Relaxed structures from a DFT study of Mn substituting for Al at the (101)[010] symmetric tilt grain boundary in θ-CuAl2

They can include metastable forms and reference structures, such as a clean host or a free molecule. Learned potentials proposed many of the starting structures, and made any amorphous part.

A slab (Al111Cu56Mn, net moment 3.6 μB), relaxed in r2SCAN with the first 28 atoms held:
168
Lattice="9.0021 -3.8423 0 6.0014 7.6847 0 0 0 38.04" pbc="T T F"
Cu 5.957 0.001 16.125
Cu 11.958 0.001 16.125
Cu 8.958 3.843 16.125
Cu 14.96 3.843 16.125
Al 8.061 -1.443 16.526
Al 5.061 2.399 16.526
Al 11.062 2.399 16.526
Al 8.061 6.241 16.526
Cu 6.03 -1.553 18.077
Al 4.078 0.04 18.078
Al 10.079 0.041 18.078
Al 1.004 0.894 18.084
Al 7.005 0.895 18.084
Cu 3.03 2.289 18.077
Cu 9.031 2.29 18.077
Al 7.079 3.883 18.078
Al 13.08 3.883 18.078
Al 4.005 4.737 18.084
Al 10.006 4.737 18.084
Cu 6.03 6.132 18.077
Al 8.042 -1.456 19.645
Al 5.041 2.386 19.645
Al 11.043 2.386 19.645
Al 8.042 6.228 19.645
Cu 5.951 -0.002 20.035
Cu 11.953 -0.001 20.035
Cu 8.952 3.841 20.035
Cu 14.954 3.84 20.035
Al 7.317 -2.095 6.496
Al 4.314 1.745 6.497
Al 10.318 1.746 6.497
Al 7.314 5.587 6.497
Cu 5.97 -0.025 6.761
Cu 11.972 -0.024 6.761
Cu 8.971 3.818 6.762
Cu 14.973 3.818 6.761
Al 3.992 -1.567 7.145
Al 9.995 -1.567 7.143
Al 6.992 2.275 7.146
Al 12.995 2.275 7.144
Al 2.011 -0.077 8.304
Al 8.013 -0.078 8.304
Al 5.011 3.765 8.304
Al 11.013 3.764 8.304
Cu 5.998 -1.619 8.652
Cu 2.997 2.224 8.653
Cu 8.999 2.224 8.652
Cu 5.998 6.066 8.653
Al 8.016 -3.143 9.005
Al 5.015 0.7 9.006
Al 11.018 0.7 9.006
Al 8.016 4.542 9.006
Al 3.956 -1.642 10.179
Al 9.957 -1.642 10.178
Al 6.956 2.2 10.178
Al 12.958 2.201 10.179
Cu 2.98 0.692 10.529
Cu 8.981 0.692 10.528
Cu 5.981 4.535 10.528
Cu 11.982 4.535 10.528
Al 6.945 -0.801 10.855
Al 3.945 3.041 10.854
Al 9.946 3.041 10.854
Al 6.945 6.883 10.855
Al 8.027 -3.155 12.045
Al 5.026 0.688 12.045
Al 11.028 0.687 12.044
Al 8.028 4.53 12.045
Cu 2.983 -0.811 12.396
Cu 8.985 -0.811 12.396
Cu 5.983 3.032 12.396
Cu 11.985 3.032 12.396
Al 2.025 1.539 12.72
Al 8.026 1.539 12.72
Al 5.025 5.381 12.72
Al 11.027 5.381 12.72
Al 6.94 -0.813 13.909
Al 3.939 3.029 13.909
Al 9.94 3.029 13.909
Al 6.939 6.872 13.909
Cu 8.982 -2.308 14.27
Cu 5.982 1.534 14.27
Cu 11.983 1.533 14.27
Cu 8.982 5.376 14.27
Al 3.948 0.022 14.591
Al 9.95 0.022 14.591
Al 6.949 3.864 14.591
Al 12.951 3.864 14.591
Al 2.082 1.533 15.72
Al 8.083 1.533 15.72
Al 5.083 5.375 15.72
Al 11.085 5.375 15.72
Al 5.077 5.377 20.45
Al 2.074 1.535 20.451
Al 8.082 1.531 20.451
Al 11.081 5.375 20.451
Al 3.946 0.025 21.568
Al 9.945 0.025 21.584
Al 6.944 3.871 21.57
Al 12.947 3.87 21.582
Cu 8.98 -2.312 21.902
Cu 5.981 1.534 21.888
Cu 11.981 1.533 21.897
Cu 8.982 5.372 21.89
Al 3.936 3.027 22.25
Al 6.944 6.872 22.248
Al 6.942 -0.813 22.25
Al 9.944 3.028 22.25
Al 2.032 1.528 23.439
Al 8.033 1.53 23.426
Al 5.032 5.376 23.433
Al 11.038 5.371 23.436
Cu 2.99 -0.819 23.764
Cu 8.987 -0.822 23.79
Cu 5.987 3.028 23.765
Cu 11.989 3.028 23.783
Al 8.045 -3.165 24.137
Al 5.033 0.681 24.104
Al 11.03 0.685 24.125
Al 8.038 4.524 24.118
Al 6.93 -0.803 25.305
Al 3.953 3.024 25.293
Al 9.948 3.034 25.313
Al 6.962 6.854 25.311
Cu 2.989 0.678 25.628
Cu 8.975 0.693 25.634
Cu 5.983 4.527 25.628
Cu 11.996 4.53 25.651
Al 3.936 -1.658 25.982
Al 9.95 -1.667 26.004
Al 6.944 2.187 25.977
Al 12.941 2.179 25.996
Al 8.045 -3.14 27.194
Al 5.032 0.699 27.159
Al 11.013 0.676 27.174
Al 8.022 4.539 27.169
Cu 5.972 -1.651 27.505
Cu 3.018 2.196 27.473
Cu 8.982 2.195 27.496
Cu 5.982 6.015 27.5
Al 5.032 3.681 27.84
Al 1.985 -0.121 27.856
Al 7.984 -0.13 27.85
Al 11.013 3.692 27.855
Mn 9.893 -1.643 28.933
Al 3.928 -1.657 29.023
Al 6.954 2.181 29.034
Al 12.945 2.174 29.034
Cu 2.993 3.727 29.349
Cu 5.927 -0.125 29.373
Cu 8.966 3.701 29.372
Cu 5.929 7.51 29.388
Al 6.947 -2.44 29.722
Al 3.905 1.418 29.713
Al 9.942 1.37 29.715
Al 6.942 5.236 29.73
Al 1.933 -0.055 30.848
Al 7.966 -0.11 30.857
Al 10.953 3.749 30.883
Al 4.966 3.758 30.894
Cu 8.935 -2.407 31.271
Cu 11.966 1.439 31.27
Cu 5.988 1.453 31.256
Cu 8.984 5.309 31.258
Al 10.678 -0.706 31.43
Al 4.608 -0.586 31.531
Al 7.638 3.238 31.536
Al 13.617 3.218 31.548

A slab (Al111Cu56Mn, net moment 3.8 μB), relaxed in r2SCAN with the first 28 atoms held:
168
Lattice="9.0021 -3.8423 0 6.0014 7.6847 0 0 0 38.04" pbc="T T F"
Cu 5.957 0.001 16.125
Cu 11.958 0.001 16.125
Cu 8.958 3.843 16.125
Cu 14.96 3.843 16.125
Al 8.061 -1.443 16.526
Al 5.061 2.399 16.526
Al 11.062 2.399 16.526
Al 8.061 6.241 16.526
Cu 6.03 -1.553 18.077
Al 4.078 0.04 18.078
Al 10.079 0.041 18.078
Al 1.004 0.894 18.084
Al 7.005 0.895 18.084
Cu 3.03 2.289 18.077
Cu 9.031 2.29 18.077
Al 7.079 3.883 18.078
Al 13.08 3.883 18.078
Al 4.005 4.737 18.084
Al 10.006 4.737 18.084
Cu 6.03 6.132 18.077
Al 8.042 -1.456 19.645
Al 5.041 2.386 19.645
Al 11.043 2.386 19.645
Al 8.042 6.228 19.645
Cu 5.951 -0.002 20.035
Cu 11.953 -0.001 20.035
Cu 8.952 3.841 20.035
Cu 14.954 3.84 20.035
Al 7.314 -2.096 6.497
Al 4.313 1.746 6.498
Al 10.315 1.747 6.498
Al 7.315 5.59 6.498
Cu 5.969 -0.024 6.762
Cu 11.97 -0.024 6.761
Cu 8.969 3.819 6.762
Cu 14.971 3.819 6.761
Al 3.991 -1.566 7.145
Al 9.993 -1.566 7.144
Al 6.991 2.276 7.145
Al 12.993 2.277 7.144
Al 2.009 -0.076 8.304
Al 8.011 -0.078 8.304
Al 5.01 3.766 8.304
Al 11.012 3.765 8.304
Cu 5.997 -1.618 8.653
Cu 2.996 2.225 8.653
Cu 8.997 2.224 8.653
Cu 5.996 6.067 8.653
Al 8.014 -3.142 9.006
Al 5.014 0.7 9.006
Al 11.015 0.7 9.006
Al 8.014 4.543 9.006
Al 3.954 -1.642 10.179
Al 9.956 -1.642 10.179
Al 6.955 2.201 10.179
Al 12.956 2.201 10.179
Cu 2.979 0.693 10.528
Cu 8.98 0.692 10.528
Cu 5.979 4.535 10.528
Cu 11.98 4.535 10.529
Al 6.944 -0.801 10.855
Al 3.943 3.041 10.855
Al 9.945 3.041 10.855
Al 6.944 6.884 10.854
Al 8.026 -3.155 12.044
Al 5.025 0.688 12.044
Al 11.027 0.688 12.045
Al 8.026 4.53 12.044
Cu 2.982 -0.81 12.396
Cu 8.984 -0.811 12.396
Cu 5.983 3.032 12.396
Cu 11.984 3.032 12.396
Al 2.024 1.539 12.72
Al 8.025 1.538 12.72
Al 5.024 5.381 12.72
Al 11.025 5.381 12.72
Al 6.939 -0.813 13.908
Al 3.939 3.029 13.909
Al 9.94 3.029 13.909
Al 6.938 6.871 13.909
Cu 8.981 -2.309 14.27
Cu 5.981 1.533 14.27
Cu 11.983 1.533 14.27
Cu 8.982 5.376 14.27
Al 3.948 0.021 14.59
Al 9.95 0.021 14.59
Al 6.949 3.864 14.591
Al 12.95 3.864 14.592
Al 2.082 1.533 15.72
Al 8.084 1.533 15.72
Al 5.083 5.375 15.72
Al 11.083 5.376 15.72
Al 2.079 1.534 20.448
Al 11.082 5.376 20.45
Al 8.081 1.533 20.45
Al 5.081 5.374 20.451
Al 3.946 0.031 21.573
Al 9.949 0.027 21.575
Al 6.948 3.869 21.577
Al 12.949 3.87 21.577
Cu 8.986 -2.311 21.894
Cu 5.982 1.533 21.893
Cu 11.985 1.532 21.895
Cu 8.985 5.378 21.895
Al 6.943 -0.814 22.248
Al 3.945 3.031 22.249
Al 9.948 3.033 22.252
Al 6.946 6.874 22.252
Al 2.04 1.533 23.434
Al 8.037 1.53 23.425
Al 5.035 5.373 23.437
Al 11.042 5.37 23.438
Cu 2.996 -0.812 23.774
Cu 8.99 -0.819 23.772
Cu 5.991 3.027 23.777
Cu 11.996 3.029 23.776
Al 8.043 -3.163 24.124
Al 5.047 0.681 24.123
Al 11.046 0.68 24.123
Al 8.033 4.533 24.115
Al 6.962 -0.815 25.324
Al 3.956 3.032 25.322
Al 9.951 3.04 25.294
Al 6.959 6.875 25.321
Cu 2.999 0.685 25.638
Cu 8.999 0.687 25.625
Cu 5.985 4.539 25.638
Cu 12 4.521 25.653
Al 3.968 -1.655 25.988
Al 9.974 -1.653 25.984
Al 6.952 2.191 25.977
Al 12.945 2.172 25.995
Al 8.055 -3.144 27.18
Al 5.056 0.678 27.176
Al 11.031 0.681 27.204
Al 8.032 4.554 27.154
Cu 6.024 -1.672 27.526
Cu 3.026 2.17 27.515
Cu 8.987 2.211 27.461
Cu 5.99 6.032 27.517
Al 2.033 -0.156 27.855
Al 8.069 -0.142 27.858
Al 5.066 3.672 27.865
Al 11.029 3.657 27.864
Al 3.979 -1.646 29.031
Al 9.989 -1.637 29.035
Al 7.014 2.169 29.037
Al 12.961 2.153 29.053
Cu 8.989 3.742 29.337
Cu 6.009 -0.142 29.379
Cu 3.04 3.673 29.399
Cu 5.993 7.554 29.384
Mn 9.95 1.346 29.705
Al 4.015 1.395 29.742
Al 6.993 5.249 29.743
Al 6.951 -2.462 29.775
Al 2.01 -0.066 30.901
Al 8.002 -0.111 30.924
Al 5.055 3.738 30.918
Al 10.985 3.664 30.868
Cu 9.022 -2.404 31.281
Cu 6.055 1.447 31.285
Cu 12.054 1.407 31.303
Cu 9.043 5.293 31.268
Al 4.702 -0.622 31.536
Al 10.688 -0.639 31.527
Al 7.821 3.132 31.51
Al 13.699 3.186 31.544

A slab (Al111Cu56Mn, net moment 3.7 μB), relaxed in r2SCAN with the first 28 atoms held:
168
Lattice="9.0021 -3.8423 0 6.0014 7.6847 0 0 0 38.04" pbc="T T F"
Cu 5.957 0.001 16.125
Cu 11.958 0.001 16.125
Cu 8.958 3.843 16.125
Cu 14.96 3.843 16.125
Al 8.061 -1.443 16.526
Al 5.061 2.399 16.526
Al 11.062 2.399 16.526
Al 8.061 6.241 16.526
Cu 6.03 -1.553 18.077
Al 4.078 0.04 18.078
Al 10.079 0.041 18.078
Al 1.004 0.894 18.084
Al 7.005 0.895 18.084
Cu 3.03 2.289 18.077
Cu 9.031 2.29 18.077
Al 7.079 3.883 18.078
Al 13.08 3.883 18.078
Al 4.005 4.737 18.084
Al 10.006 4.737 18.084
Cu 6.03 6.132 18.077
Al 8.042 -1.456 19.645
Al 5.041 2.386 19.645
Al 11.043 2.386 19.645
Al 8.042 6.228 19.645
Cu 5.951 -0.002 20.035
Cu 11.953 -0.001 20.035
Cu 8.952 3.841 20.035
Cu 14.954 3.84 20.035
Al 7.326 -2.132 6.497
Al 4.273 1.609 6.508
Al 7.265 5.576 6.506
Cu 6.002 -0.063 6.766
Cu 3.098 3.727 6.761
Cu 5.957 7.626 6.78
Cu 8.909 3.895 6.877
Al 4.015 -1.563 7.133
Al 12.998 2.192 7.133
Al 10.027 -1.638 7.17
Al 6.965 2.252 7.184
Al 8.073 -0.072 8.237
Al 2.019 -0.112 8.334
Al 5.033 3.721 8.343
Al 11.016 3.702 8.27
Cu 8.976 2.252 8.64
Cu 6.025 -1.637 8.654
Cu 3.017 2.198 8.682
Cu 5.997 6.049 8.684
Al 10.962 0.729 8.787
Al 8.037 -3.159 9.016
Al 5.044 0.686 9.022
Al 8.008 4.566 9.087
Al 12.913 2.156 10.149
Al 3.988 -1.645 10.193
Al 9.991 -1.638 10.184
Al 6.954 2.209 10.192
Cu 3.001 0.674 10.549
Cu 9.006 0.697 10.482
Cu 11.997 4.521 10.516
Cu 5.961 4.545 10.57
Al 6.97 -0.806 10.833
Al 9.953 3.039 10.835
Al 3.949 3.021 10.877
Al 6.954 6.885 10.87
Al 8.03 -3.151 12.044
Al 11.033 0.683 12.036
Al 5.05 0.672 12.057
Al 8.036 4.521 12.056
Cu 2.995 -0.816 12.411
Cu 8.994 -0.8 12.376
Cu 5.996 3.024 12.412
Cu 11.986 3.021 12.381
Al 2.029 1.531 12.728
Al 8.036 1.534 12.71
Al 5.026 5.383 12.736
Al 11.041 5.371 12.721
Al 6.946 -0.808 13.903
Al 3.944 3.026 13.913
Al 9.947 3.029 13.906
Al 6.946 6.878 13.915
Cu 8.982 -2.303 14.264
Cu 5.988 1.533 14.281
Cu 11.986 1.532 14.266
Cu 8.99 5.376 14.274
Al 3.95 0.026 14.603
Al 9.952 0.026 14.582
Al 6.95 3.863 14.602
Al 12.955 3.863 14.582
Al 2.076 1.539 15.717
Al 8.09 1.529 15.722
Al 5.082 5.378 15.716
Al 11.092 5.372 15.721
Al 2.077 1.534 20.449
Al 8.079 1.534 20.451
Al 5.079 5.375 20.451
Al 11.079 5.378 20.453
Al 3.944 0.03 21.58
Al 9.947 0.027 21.576
Al 6.947 3.869 21.577
Al 12.948 3.871 21.58
Cu 8.981 -2.309 21.893
Cu 5.98 1.534 21.892
Cu 11.981 1.535 21.894
Cu 8.979 5.379 21.894
Al 6.94 -0.811 22.248
Al 3.935 3.027 22.248
Al 9.94 3.033 22.248
Al 6.939 6.875 22.255
Al 2.031 1.534 23.443
Al 8.026 1.537 23.433
Al 5.025 5.376 23.441
Al 11.029 5.38 23.442
Cu 2.983 -0.814 23.782
Cu 8.982 -0.815 23.773
Cu 5.977 3.03 23.776
Cu 11.983 3.035 23.777
Al 8.031 -3.155 24.125
Al 5.028 0.686 24.123
Al 11.034 0.684 24.117
Al 8.025 4.53 24.117
Al 6.942 -0.809 25.316
Al 3.942 3.029 25.322
Al 9.941 3.041 25.303
Al 6.946 6.874 25.312
Cu 8.978 0.693 25.629
Cu 5.981 4.531 25.648
Cu 11.983 4.539 25.65
Cu 2.984 0.684 25.655
Al 3.939 -1.658 26.007
Al 9.947 -1.653 25.99
Al 6.934 2.187 25.985
Al 12.948 2.199 25.987
Al 11.056 0.68 27.108
Al 8.03 -3.133 27.181
Al 5.038 0.703 27.19
Al 8.024 4.529 27.198
Cu 5.991 -1.644 27.529
Cu 2.992 2.18 27.53
Cu 8.973 2.211 27.483
Cu 5.984 6.037 27.505
Al 2.034 -0.161 27.867
Al 8.018 -0.138 27.851
Al 5.042 3.674 27.871
Al 11.009 3.7 27.856
Al 12.956 2.197 29.047
Al 3.971 -1.654 29.077
Al 9.96 -1.633 29.058
Al 6.991 2.21 29.13
Cu 5.991 -0.098 29.405
Cu 2.973 3.719 29.39
Cu 8.965 3.686 29.448
Cu 5.994 7.566 29.377
Al 10.001 1.348 29.522
Al 7.006 -2.405 29.742
Al 6.972 5.286 29.696
Al 3.994 1.43 29.762
Al 2.012 -0.094 30.899
Al 4.834 3.841 30.945
Al 11.05 3.842 30.86
Al 7.937 -0.113 30.956
Cu 9.045 -2.386 31.281
Cu 6.046 1.516 31.348
Cu 11.891 1.545 31.323
Cu 9.036 5.289 31.329
Al 13.704 3.221 31.528
Al 4.676 -0.573 31.564
Al 10.546 -0.467 31.584
Al 7.272 3.635 31.752
Mn 9.273 2.055 31.862

A slab (Al111Cu56Mn, net moment 4.5 μB), relaxed in r2SCAN with the first 28 atoms held:
168
Lattice="9.0021 -3.8423 0 6.0014 7.6847 0 0 0 38.04" pbc="T T F"
Cu 5.957 0.001 16.125
Cu 11.958 0.001 16.125
Cu 8.958 3.843 16.125
Cu 14.96 3.843 16.125
Al 8.061 -1.443 16.526
Al 5.061 2.399 16.526
Al 11.062 2.399 16.526
Al 8.061 6.241 16.526
Cu 6.03 -1.553 18.077
Al 4.078 0.04 18.078
Al 10.079 0.041 18.078
Al 1.004 0.894 18.084
Al 7.005 0.895 18.084
Cu 3.03 2.289 18.077
Cu 9.031 2.29 18.077
Al 7.079 3.883 18.078
Al 13.08 3.883 18.078
Al 4.005 4.737 18.084
Al 10.006 4.737 18.084
Cu 6.03 6.132 18.077
Al 8.042 -1.456 19.645
Al 5.041 2.386 19.645
Al 11.043 2.386 19.645
Al 8.042 6.228 19.645
Cu 5.951 -0.002 20.035
Cu 11.953 -0.001 20.035
Cu 8.952 3.841 20.035
Cu 14.954 3.84 20.035
Al 7.335 -2.101 6.477
Mn 10.18 1.544 6.534
Al 4.323 1.666 6.519
Al 7.305 5.602 6.508
Cu 6.008 -0.043 6.762
Cu 3.075 3.748 6.787
Cu 14.974 3.824 6.758
Cu 8.944 3.87 6.825
Al 10.058 -1.547 7.087
Al 12.982 2.213 7.107
Al 7.049 2.251 7.086
Al 4.001 -1.546 7.153
Al 2.003 -0.061 8.31
Al 8.065 -0.08 8.28
Al 5.083 3.721 8.312
Al 11.021 3.729 8.263
Cu 6.02 -1.631 8.641
Cu 3.035 2.198 8.682
Cu 8.994 2.252 8.681
Cu 5.987 6.073 8.651
Al 8.025 -3.139 8.992
Al 5.049 0.675 9.029
Al 11.043 0.678 8.999
Al 8.006 4.57 9.044
Al 9.973 -1.651 10.18
Al 3.975 -1.648 10.188
Al 6.96 2.213 10.179
Al 12.957 2.202 10.166
Cu 2.995 0.679 10.542
Cu 8.993 0.693 10.519
Cu 5.972 4.548 10.54
Cu 11.993 4.531 10.514
Al 6.962 -0.806 10.839
Al 3.958 3.03 10.869
Al 9.954 3.053 10.856
Al 6.952 6.886 10.855
Al 8.034 -3.154 12.043
Al 11.03 0.689 12.044
Al 8.03 4.531 12.049
Al 5.043 0.679 12.051
Cu 2.991 -0.812 12.405
Cu 8.988 -0.81 12.391
Cu 5.993 3.03 12.4
Cu 11.991 3.031 12.388
Al 2.025 1.535 12.725
Al 8.032 1.538 12.722
Al 5.033 5.387 12.725
Al 11.035 5.376 12.718
Al 6.942 -0.811 13.908
Al 3.944 3.03 13.909
Al 9.948 3.032 13.908
Al 6.944 6.875 13.914
Cu 8.983 -2.306 14.271
Cu 5.985 1.534 14.274
Cu 11.987 1.533 14.266
Cu 8.988 5.377 14.273
Al 3.95 0.024 14.597
Al 9.951 0.024 14.587
Al 6.951 3.864 14.595
Al 12.953 3.865 14.588
Al 2.08 1.535 15.718
Al 8.087 1.532 15.719
Al 5.084 5.376 15.718
Al 11.089 5.373 15.722
Al 2.078 1.533 20.45
Al 8.081 1.533 20.45
Al 5.079 5.376 20.451
Al 11.081 5.376 20.451
Al 3.945 0.029 21.576
Al 9.948 0.028 21.576
Al 6.947 3.871 21.576
Al 12.949 3.871 21.577
Cu 8.983 -2.309 21.894
Cu 5.983 1.534 21.893
Cu 11.983 1.534 21.894
Cu 8.983 5.376 21.893
Al 6.943 -0.811 22.25
Al 3.942 3.031 22.249
Al 9.943 3.031 22.25
Al 6.942 6.873 22.249
Al 2.035 1.533 23.434
Al 8.036 1.533 23.434
Al 5.035 5.376 23.434
Al 11.037 5.376 23.434
Cu 2.988 -0.814 23.776
Cu 8.99 -0.814 23.775
Cu 5.989 3.029 23.775
Cu 11.99 3.029 23.776
Al 8.037 -3.157 24.122
Al 5.036 0.686 24.122
Al 11.039 0.686 24.122
Al 8.037 4.528 24.121
Al 6.952 -0.808 25.312
Al 3.952 3.034 25.312
Al 9.952 3.035 25.312
Al 6.952 6.877 25.312
Cu 2.99 0.691 25.639
Cu 8.992 0.691 25.639
Cu 5.991 4.533 25.639
Cu 11.992 4.533 25.639
Al 3.955 -1.652 25.987
Al 9.956 -1.652 25.987
Al 6.956 2.19 25.987
Al 12.957 2.19 25.987
Al 8.044 -3.146 27.168
Al 5.043 0.696 27.168
Al 11.045 0.697 27.168
Al 8.044 4.539 27.167
Cu 6.006 -1.655 27.508
Cu 3.005 2.188 27.508
Cu 9.006 2.188 27.508
Cu 6.006 6.03 27.508
Al 5.037 3.688 27.85
Al 2.037 -0.154 27.851
Al 8.039 -0.154 27.85
Al 11.039 3.688 27.85
Al 3.979 -1.653 29.034
Al 9.979 -1.653 29.034
Al 6.979 2.189 29.034
Al 12.98 2.189 29.034
Cu 5.994 -0.124 29.373
Cu 2.993 3.718 29.373
Cu 8.994 3.718 29.373
Cu 5.994 7.561 29.373
Al 6.977 -2.429 29.733
Al 3.976 1.413 29.733
Al 9.977 1.413 29.733
Al 6.977 5.256 29.733
Al 1.997 -0.079 30.888
Al 7.998 -0.08 30.887
Al 4.998 3.763 30.887
Al 10.999 3.763 30.886
Cu 9.021 -2.377 31.269
Cu 6.021 1.465 31.269
Cu 12.022 1.465 31.269
Cu 9.021 5.307 31.269
Al 4.677 -0.602 31.534
Al 10.677 -0.602 31.534
Al 7.677 3.24 31.533
Al 13.678 3.241 31.534

A slab (Al111Cu56Mn, net moment 4.3 μB), relaxed in r2SCAN with the first 28 atoms held:
168
Lattice="9.0021 -3.8423 0 6.0014 7.6847 0 0 0 38.04" pbc="T T F"
Cu 5.957 0.001 16.125
Cu 11.958 0.001 16.125
Cu 8.958 3.843 16.125
Cu 14.96 3.843 16.125
Al 8.061 -1.443 16.526
Al 5.061 2.399 16.526
Al 11.062 2.399 16.526
Al 8.061 6.241 16.526
Cu 6.03 -1.553 18.077
Al 4.078 0.04 18.078
Al 10.079 0.041 18.078
Al 1.004 0.894 18.084
Al 7.005 0.895 18.084
Cu 3.03 2.289 18.077
Cu 9.031 2.29 18.077
Al 7.079 3.883 18.078
Al 13.08 3.883 18.078
Al 4.005 4.737 18.084
Al 10.006 4.737 18.084
Cu 6.03 6.132 18.077
Al 8.042 -1.456 19.645
Al 5.041 2.386 19.645
Al 11.043 2.386 19.645
Al 8.042 6.228 19.645
Cu 5.951 -0.002 20.035
Cu 11.953 -0.001 20.035
Cu 8.952 3.841 20.035
Cu 14.954 3.84 20.035
Al 7.287 -2.101 6.506
Al 4.218 1.682 6.522
Al 10.25 1.671 6.506
Al 7.3 5.585 6.502
Cu 5.942 -0.024 6.763
Cu 8.954 3.805 6.759
Cu 14.934 3.791 6.757
Cu 3.031 3.853 6.778
Al 3.987 -1.574 7.122
Mn 9.969 -1.513 7.117
Al 6.972 2.267 7.12
Al 12.986 2.275 7.158
Al 7.987 -0.071 8.294
Al 1.996 -0.037 8.281
Al 5.033 3.759 8.316
Al 10.992 3.761 8.289
Cu 5.978 -1.621 8.659
Cu 3.016 2.235 8.672
Cu 8.981 2.234 8.665
Cu 6 6.069 8.666
Al 8.031 -3.131 8.988
Al 5.027 0.703 9.025
Al 11.012 0.69 9.004
Al 8.008 4.55 9.009
Al 3.944 -1.64 10.177
Al 9.966 -1.644 10.171
Al 6.952 2.204 10.181
Al 12.958 2.196 10.18
Cu 2.985 0.693 10.533
Cu 8.976 0.691 10.526
Cu 5.984 4.541 10.541
Cu 11.983 4.529 10.519
Al 6.941 -0.803 10.855
Al 3.955 3.039 10.865
Al 9.948 3.039 10.853
Al 6.962 6.881 10.853
Al 8.031 -3.157 12.036
Al 11.027 0.686 12.037
Al 8.033 4.532 12.048
Al 5.029 0.689 12.05
Cu 2.988 -0.809 12.402
Cu 8.985 -0.815 12.39
Cu 5.986 3.033 12.403
Cu 11.986 3.03 12.393
Al 2.026 1.54 12.719
Al 8.025 1.535 12.72
Al 5.029 5.383 12.726
Al 11.028 5.377 12.715
Al 6.942 -0.814 13.908
Al 3.94 3.029 13.912
Al 9.941 3.03 13.906
Al 6.944 6.873 13.911
Cu 8.983 -2.31 14.268
Cu 5.985 1.534 14.274
Cu 11.982 1.534 14.269
Cu 8.986 5.376 14.273
Al 3.949 0.023 14.596
Al 9.952 0.019 14.585
Al 6.95 3.865 14.594
Al 12.952 3.864 14.587
Al 2.082 1.533 15.719
Al 8.087 1.53 15.719
Al 5.082 5.377 15.72
Al 11.087 5.374 15.72
Al 2.078 1.534 20.451
Al 8.079 1.534 20.451
Al 5.079 5.376 20.451
Al 11.08 5.376 20.45
Al 3.946 0.029 21.576
Al 9.947 0.029 21.576
Al 6.946 3.871 21.576
Al 12.948 3.872 21.577
Cu 8.982 -2.308 21.893
Cu 5.981 1.534 21.894
Cu 11.983 1.534 21.894
Cu 8.982 5.376 21.894
Al 6.943 -0.811 22.249
Al 3.942 3.031 22.249
Al 9.943 3.032 22.25
Al 6.942 6.874 22.25
Al 2.034 1.533 23.433
Al 8.036 1.533 23.434
Al 5.035 5.375 23.434
Al 11.037 5.375 23.434
Cu 2.987 -0.813 23.776
Cu 8.989 -0.813 23.776
Cu 5.988 3.029 23.776
Cu 11.99 3.029 23.776
Al 8.037 -3.156 24.122
Al 5.036 0.686 24.122
Al 11.038 0.686 24.122
Al 8.037 4.528 24.122
Al 6.952 -0.808 25.312
Al 3.951 3.035 25.312
Al 9.952 3.035 25.312
Al 6.951 6.877 25.312
Cu 2.99 0.691 25.639
Cu 8.991 0.691 25.639
Cu 5.991 4.533 25.639
Cu 11.992 4.533 25.639
Al 3.954 -1.652 25.987
Al 9.956 -1.652 25.987
Al 6.955 2.19 25.987
Al 12.957 2.19 25.987
Al 8.044 -3.146 27.168
Al 5.043 0.697 27.167
Al 11.045 0.697 27.168
Al 8.044 4.539 27.167
Cu 6.005 -1.655 27.508
Cu 3.005 2.188 27.508
Cu 9.006 2.188 27.508
Cu 6.005 6.03 27.508
Al 2.037 -0.154 27.85
Al 8.038 -0.154 27.85
Al 5.037 3.688 27.85
Al 11.039 3.688 27.851
Al 3.978 -1.653 29.034
Al 9.979 -1.654 29.034
Al 6.979 2.189 29.034
Al 12.98 2.189 29.034
Cu 5.994 -0.124 29.373
Cu 2.993 3.718 29.373
Cu 8.994 3.718 29.373
Cu 5.994 7.56 29.373
Al 6.977 -2.429 29.733
Al 3.976 1.413 29.733
Al 9.978 1.414 29.733
Al 6.977 5.255 29.733
Al 1.997 -0.08 30.887
Al 7.999 -0.08 30.887
Al 4.998 3.763 30.887
Al 10.999 3.763 30.887
Cu 9.022 -2.378 31.269
Cu 6.021 1.465 31.268
Cu 12.022 1.465 31.269
Cu 9.022 5.307 31.269
Al 4.677 -0.602 31.534
Al 10.678 -0.602 31.534
Al 7.677 3.24 31.534
Al 13.68 3.239 31.534
